Relaxed surfaces of RhPd5Te4 (P1)

Miller indices refer to the conventional cell with roughly a = 9.5 Å, b = 4.7 Å, c = 9.5 Å, alpha = 90.6°, beta = 91.1°, gamma = 90.6°. A slab's termination, or an adsorbate's site, needn't be the most stable one. Unless it was free, the lattice is the bulk crystal's, which may come from another functional.

A (001) slab (10 Pd, 2 Rh and 8 Te atoms), relaxed in RPBE with the first 10 atoms held:
20
Lattice="4.7906 0 0 -0.0868 9.5957 0 0 0 21.7241" pbc="T T F"
Te 1.175 1.427 5.868
Te 1.19 6.22 5.869
Pd 2.339 3.827 6.062
Pd 2.279 8.641 6.147
Pd 3.574 1.403 7.166
Pd 3.603 6.178 7.154
Pd 1.151 2.517 8.422
Pd 1.233 7.298 8.419
Te 3.521 3.769 8.467
Te 3.644 8.567 8.452
Pd 4.728 3.652 10.832
Pd 2.461 8.461 10.809
Te 1.23 1.217 10.881
Te 1.201 6.009 10.86
Rh 3.646 1.287 12.074
Rh 3.585 6.09 12.051
Pd 1.253 2.576 13.14
Pd 1.173 7.368 13.116
Te 3.621 3.714 13.332
Te 3.588 8.501 13.331

A (001) slab (10 Pd, 2 Rh and 8 Te atoms), relaxed in RPBE with the first 10 atoms held:
20
Lattice="4.7906 0 0 -0.0868 9.5957 0 0 0 21.7241" pbc="T T F"
Te 3.626 3.691 5.886
Te 3.592 8.49 5.873
Pd 1.258 2.543 6.067
Pd 1.175 7.343 6.063
Rh 3.645 1.27 7.145
Rh 3.593 6.076 7.149
Te 1.211 6.023 8.349
Te 1.219 1.215 8.352
Pd -0.014 3.636 8.37
Pd 2.427 8.439 8.363
Te 3.524 3.821 10.744
Pd 1.218 7.289 10.744
Te 3.651 8.617 10.744
Pd 1.139 2.527 10.77
Pd 3.56 1.445 12.031
Pd 3.591 6.223 12.039
Pd 2.255 8.678 13.02
Pd 2.325 3.867 13.136
Te 1.163 1.466 13.332
Te 1.178 6.261 13.322

A (001) slab with H added as an adsorbate (1 H, 20 Pd, 4 Rh and 16 Te atoms), relaxed in RPBE with the first 20 atoms held:
41
Lattice="9.5812 0 0 -0.0868 9.5957 0 0 0 21.7241" pbc="T T F"
Te 1.175 1.427 5.868
Te 5.966 1.427 5.868
Te 1.19 6.22 5.869
Te 5.981 6.22 5.869
Pd 2.339 3.827 6.062
Pd 7.129 3.827 6.062
Pd 2.279 8.641 6.147
Pd 7.07 8.641 6.147
Pd 3.574 1.403 7.166
Pd 8.365 1.403 7.166
Pd 3.603 6.178 7.154
Pd 8.394 6.178 7.154
Pd 1.151 2.517 8.422
Pd 5.942 2.517 8.422
Pd 1.233 7.298 8.419
Pd 6.024 7.298 8.419
Te 3.521 3.769 8.467
Te 8.312 3.769 8.467
Te 3.644 8.567 8.452
Te 8.435 8.567 8.452
Pd 9.531 3.651 10.838
Te 1.201 6.015 10.84
Te 6.007 5.992 10.84
Pd 2.461 8.477 10.82
Pd 7.257 8.466 10.812
Te 1.216 1.225 10.874
Te 6.013 1.223 10.93
Pd 4.716 3.624 10.85
Rh 3.597 6.099 11.988
Rh 8.388 6.088 12.023
Rh 8.442 1.299 12.085
Rh 3.588 1.278 12.214
Pd 1.18 7.345 13.114
Pd 5.991 7.333 13.108
Pd 1.272 2.568 13.196
Pd 6.044 2.606 13.185
Te 8.43 3.736 13.336
Te 8.391 8.493 13.326
Te 3.656 3.826 13.358
Te 3.614 8.422 13.362
H 2.49 1.292 13.49

A (001) slab with H added as an adsorbate (1 H, 20 Pd, 4 Rh and 16 Te atoms), relaxed in RPBE with the first 20 atoms held:
41
Lattice="9.5812 0 0 -0.0868 9.5957 0 0 0 21.7241" pbc="T T F"
Te 3.626 3.691 5.886
Te 8.417 3.691 5.886
Te 3.592 8.49 5.873
Te 8.383 8.49 5.873
Pd 1.258 2.543 6.067
Pd 6.049 2.543 6.067
Pd 1.175 7.343 6.063
Pd 5.965 7.343 6.063
Rh 3.645 1.27 7.145
Rh 8.435 1.27 7.145
Rh 3.593 6.076 7.149
Rh 8.384 6.076 7.149
Te 1.211 6.023 8.349
Te 6.002 6.023 8.349
Te 1.219 1.215 8.352
Te 6.01 1.215 8.352
Pd -0.014 3.636 8.37
Pd 4.777 3.636 8.37
Pd 2.427 8.439 8.363
Pd 7.217 8.439 8.363
Te 3.483 3.808 10.693
Te 8.283 3.826 10.716
Te 8.447 8.624 10.728
Pd 1.116 2.533 10.783
Pd 5.896 2.527 10.772
Pd 1.236 7.279 10.768
Pd 5.991 7.288 10.767
Te 3.636 8.589 10.776
Pd 3.528 1.455 12.046
Pd 8.332 1.467 12.01
Pd 8.362 6.234 11.989
Pd 3.608 6.194 12.216
Pd 7.076 8.717 13.014
Pd 7.123 3.884 13.127
Pd 2.235 8.686 13.056
Pd 2.291 3.898 13.158
Te 1.122 1.468 13.338
Te 5.941 1.489 13.328
Te 1.071 6.315 13.357
Te 6.049 6.315 13.394
H 3.592 4.958 13.457

A (001) slab with H added as an adsorbate (1 H, 20 Pd, 4 Rh and 16 Te atoms), relaxed in RPBE with the first 20 atoms held:
41
Lattice="9.5812 0 0 -0.0868 9.5957 0 0 0 21.7241" pbc="T T F"
Te 3.626 3.691 5.886
Te 8.417 3.691 5.886
Te 3.592 8.49 5.873
Te 8.383 8.49 5.873
Pd 1.258 2.543 6.067
Pd 6.049 2.543 6.067
Pd 1.175 7.343 6.063
Pd 5.965 7.343 6.063
Rh 3.645 1.27 7.145
Rh 8.435 1.27 7.145
Rh 3.593 6.076 7.149
Rh 8.384 6.076 7.149
Te 1.211 6.023 8.349
Te 6.002 6.023 8.349
Te 1.219 1.215 8.352
Te 6.01 1.215 8.352
Pd -0.014 3.636 8.37
Pd 4.777 3.636 8.37
Pd 2.427 8.439 8.363
Pd 7.217 8.439 8.363
Te 3.515 3.819 10.743
Te 8.322 3.829 10.748
Te 3.648 8.601 10.746
Pd 1.135 2.521 10.78
Pd 5.935 2.541 10.78
Pd 1.217 7.303 10.77
Pd 6 7.265 10.755
Te 8.429 8.614 10.75
Pd 8.341 1.444 12.027
Pd 3.566 1.465 12.029
Pd 3.565 6.185 12.054
Pd 8.383 6.231 12.055
Pd 7.014 8.684 13.016
Pd 7.13 3.874 13.143
Pd 2.369 8.665 13.065
Te 1.17 1.403 13.303
Te 5.948 1.485 13.339
Pd 2.188 3.859 13.29
Te 5.954 6.257 13.329
Te 1.161 6.307 13.359
H 1.456 3.818 14.682
